Relaxed structures: Fd-3m MgIn2S4(100) on Ibam SiS2(010)

1 cell of MgIn2S4(100) on 2 of SiS2(010), with [01-1] along [101]; the film is strained by +3.7% and +2.6% in the plane and −4.3% along its normal. The learned potential PET-MAD placed the film on the substrate, for up to three pairs of terminations. DFT then relaxed up to 6 Å on each side of the interface, with the rest of the substrate held and the rest of the film rigid, and the same atoms of each slab alone.

The interface (14 In, 7 Mg, 60 S and 16 Si atoms), relaxed in r2SCAN+rVV10:
97
Lattice="5.5245 5.5796 0 -5.5245 5.5796 0 0 0 51.2" pbc="T T F"
S -0.003 3.941 6.698
S -2.764 7.226 6.694
S 2.76 7.226 6.694
S -0.003 9.521 6.698
Si -1.384 2.793 7.848
Si 1.379 2.792 7.848
Si -1.384 8.373 7.848
Si 1.379 8.372 7.848
S -0.002 1.631 8.984
S -2.765 3.947 8.989
S 2.759 3.947 8.989
S -0.002 7.21 8.984
S 0 4.412 11.558
S -2.762 6.747 11.558
S 2.762 6.747 11.558
S 0 9.992 11.558
Si -4.143 5.58 12.686
Si -1.381 5.58 12.686
Si 1.381 5.58 12.686
Si 4.143 5.58 12.686
S 0 1.167 13.814
S -2.762 4.412 13.814
S 2.762 4.412 13.814
S 0 6.747 13.814
S 0 3.957 16.305
S -2.762 7.202 16.305
S 2.762 7.202 16.305
S 0 9.537 16.305
Si -1.381 2.79 17.433
Si 1.381 2.79 17.433
Si -1.381 8.369 17.433
Si 1.381 8.369 17.433
S 0 1.623 18.561
S -2.762 3.957 18.561
S 2.762 3.957 18.561
S 0 7.202 18.561
S 0.008 4.439 21.06
S 2.817 6.75 21.145
S -2.818 6.751 21.112
S -0.006 9.983 21.149
Si -1.403 5.58 22.187
Si 1.403 5.574 22.214
Si 4.143 5.546 22.311
Si -4.142 5.552 22.29
S -0.009 6.774 23.29
S -2.713 4.39 23.356
S 2.716 4.379 23.382
S 0.007 1.051 23.518
S 2.395 7.397 25.809
S -2.203 7.169 26.083
In 0.14 7.253 26.388
Mg -2.134 2.547 27.826
S 2.958 4.529 28.542
In -2.724 7.507 28.504
S 0.061 1.657 28.628
S -3.03 4.675 28.708
S 0.002 7.513 28.931
In -0.105 10.169 29.006
Mg 1.525 5.859 30.051
S -2.861 7.304 31.147
In 0.045 1.861 31.248
S -0.112 4.478 31.263
In -2.759 4.647 31.259
S 2.921 7.512 31.259
S 0.124 10.361 31.48
Mg -1.378 8.769 32.56
S -0.097 1.911 33.841
S -2.664 4.46 33.842
In 0.001 4.581 33.847
In 2.762 7.372 33.848
S 2.667 4.702 33.855
S 0.098 7.249 33.852
Mg -4.141 5.979 35.137
In 2.767 4.583 36.424
S 0.115 4.691 36.416
S 2.654 7.267 36.418
In 0.002 7.371 36.423
S -2.648 7.482 36.431
S -0.109 10.056 36.429
Mg -1.379 3.189 37.712
S 0.203 1.655 38.758
S 2.893 4.398 39.006
In -2.68 7.32 39.016
S -0.084 7.494 39.003
In 0.068 10.161 38.996
S -2.81 4.694 39.13
Mg 1.24 5.803 40.196
In 0.014 1.917 41.217
S 2.897 7.372 41.271
S 0.071 10.463 41.533
S -2.895 7.311 41.647
S -0.053 4.372 41.749
In -2.675 4.521 41.777
Mg 3.465 3.969 42.458
In 2.676 7.197 43.777
S -3.063 3.938 44.186
S 2.922 5.006 44.529

The strained slab of Fd-3m MgIn2S4(100) alone (14 In, 7 Mg and 28 S atoms), relaxed in r2SCAN+rVV10:
49
Lattice="5.5245 5.5796 0 -5.5245 5.5796 0 0 0 32" pbc="T T F"
S 2.353 7.537 6.584
S -2.158 7.112 6.944
In 0.161 7.315 7.313
Mg -2.123 2.576 8.617
S 2.956 4.516 9.396
In -2.719 7.48 9.357
S 0.051 1.663 9.486
S -3.037 4.67 9.584
S 0.009 7.519 9.833
In -0.113 10.181 9.886
Mg 1.544 5.852 10.923
S -2.863 7.309 12.008
In 0.045 1.874 12.114
S -0.109 4.486 12.13
In -2.76 4.649 12.131
S 2.925 7.513 12.134
S 0.121 10.373 12.355
Mg -1.379 8.774 13.427
S -0.097 1.916 14.707
S -2.664 4.465 14.708
In 0.001 4.586 14.713
S 2.666 4.707 14.721
S 0.098 7.254 14.718
In 2.762 7.377 14.714
Mg -4.141 5.984 16.003
In 2.766 4.588 17.291
S 0.115 4.696 17.282
S 2.653 7.272 17.284
In 0.002 7.376 17.289
S -2.649 7.487 17.297
S -0.109 10.061 17.295
Mg -1.379 3.194 18.578
S 0.202 1.66 19.625
S 2.893 4.403 19.872
In -2.68 7.326 19.883
S -0.084 7.5 19.869
In 0.068 10.166 19.862
S -2.811 4.7 19.997
Mg 1.24 5.808 21.062
In 0.014 1.923 22.083
S 2.897 7.377 22.137
S 0.071 10.469 22.4
S -2.895 7.316 22.513
S -0.054 4.377 22.615
In -2.675 4.526 22.643
Mg 3.464 3.974 23.324
In 2.676 7.202 24.643
S -3.063 3.943 25.052
S 2.922 5.011 25.395
